Relaxed surfaces of LaCu3O4 (Pm-3n)

Miller indices refer to the conventional cell with roughly a = 5.7 Å. A slab's termination, or an adsorbate's site, needn't be the most stable one. Unless it was free, the lattice is the bulk crystal's, which may come from another functional.

A (211) slab (30 Cu, 10 La and 40 O atoms), relaxed in PBEsol:
80
Lattice="8.0667 0 0 0 9.8796 0 0 0 27.2833" pbc="T T F"
O 2.079 2.558 8.031
O 5.988 7.497 8.031
Cu 3.093 4.028 8.416
Cu 4.974 8.968 8.416
O 4.145 0.727 8.81
Cu 2.189 0.819 8.791
O 3.922 5.667 8.81
Cu 5.878 5.759 8.791
La 0.071 3.272 8.989
La 7.995 8.211 8.989
Cu 4.892 2.391 9.105
Cu 3.175 7.331 9.105
O 0.242 0.8 9.166
O 7.824 5.74 9.166
O 5.818 3.927 9.506
O 2.248 8.866 9.506
O 1.853 4.152 10.354
O 6.214 9.092 10.354
Cu 7.112 0.827 10.788
Cu 0.954 5.767 10.788
La 4.07 4.889 11.19
La 3.996 9.829 11.19
O 7.966 2.508 11.293
O 0.101 7.447 11.293
Cu 1.94 2.479 11.391
Cu 6.127 7.418 11.391
O 3.861 2.439 11.521
O 4.206 7.379 11.521
Cu 7.122 4.103 11.944
Cu 0.945 9.043 11.944
O 1.939 0.722 12.4
O 6.128 5.662 12.4
O 5.958 0.886 12.509
O 2.109 5.826 12.509
Cu 5.017 2.482 13.098
Cu 3.049 7.422 13.098
La 0 1.647 13.642
O 0.246 4.117 13.642
Cu 2.149 4.117 13.642
O 4.115 4.117 13.642
La 0 6.586 13.642
O 3.952 9.056 13.642
Cu 5.918 9.056 13.642
O 7.821 9.056 13.642
Cu 3.049 0.811 14.185
Cu 5.017 5.751 14.185
O 2.109 2.407 14.775
O 5.958 7.347 14.775
O 6.128 2.572 14.883
O 1.939 7.511 14.883
Cu 7.122 4.13 15.339
Cu 0.945 9.07 15.339
O 4.206 0.854 15.762
O 3.861 5.794 15.762
Cu 6.127 0.815 15.892
Cu 1.94 5.754 15.892
O 0.101 0.786 15.99
O 7.966 5.725 15.99
La 4.07 3.344 16.093
La 3.996 8.284 16.093
Cu 0.954 2.466 16.495
Cu 7.112 7.406 16.495
O 1.853 4.081 16.929
O 6.214 9.021 16.929
O 5.818 4.307 17.777
O 2.248 9.246 17.777
O 7.824 2.493 18.118
O 0.242 7.433 18.118
Cu 3.175 0.902 18.178
Cu 4.892 5.842 18.178
La 7.995 0.022 18.295
La 0.071 4.961 18.295
Cu 5.878 2.474 18.493
O 3.922 2.566 18.473
Cu 2.189 7.414 18.493
O 4.145 7.506 18.473
Cu 3.093 4.205 18.867
Cu 4.974 9.145 18.867
O 5.988 0.736 19.252
O 2.079 5.676 19.252

A (110) slab (18 Cu, 6 La and 24 O atoms), relaxed in PBEsol:
48
Lattice="5.704 0 0 0 8.0667 0 0 0 27.74" pbc="T T F"
O 4.187 4.244 7.976
O 4.369 7.856 7.976
Cu 4.278 6.05 8.065
Cu 5.632 0.955 8.572
Cu 2.924 3.079 8.572
O 1.426 2.017 8.968
La 2.797 0.087 9.713
La 0.055 3.947 9.713
O 4.278 2.017 9.937
O 4.278 6.05 10.03
O 1.426 6.05 10.104
Cu 2.867 5.013 10.897
Cu 5.689 7.087 10.897
O 1.408 0.132 11.834
O 4.243 0.063 11.805
O 1.444 3.901 11.834
O 4.313 3.971 11.805
Cu 4.278 2.017 11.855
Cu 1.426 2.017 11.981
Cu 0.015 5.012 12.773
Cu 2.837 7.088 12.773
O 4.278 6.05 13.609
O 1.426 6.05 13.843
La 0 0 13.87
O 4.278 2.017 13.897
La 2.852 4.033 13.87
O 1.426 2.017 14.131
Cu 2.867 0.979 14.967
Cu 5.689 3.054 14.967
Cu 4.278 6.05 15.759
O 1.391 4.096 15.935
O 4.26 4.166 15.906
Cu 1.426 6.05 15.885
O 4.296 7.934 15.906
O 1.461 8.004 15.935
Cu 0.015 0.979 16.843
Cu 2.837 3.054 16.843
O 4.278 2.017 17.636
O 1.426 2.017 17.71
O 1.426 6.05 17.803
La 5.649 4.12 18.027
La 2.907 7.98 18.027
O 4.278 6.05 18.772
Cu 2.78 4.988 19.168
Cu 0.072 7.112 19.168
Cu 1.426 2.017 19.675
O 1.335 0.211 19.764
O 1.517 3.822 19.764
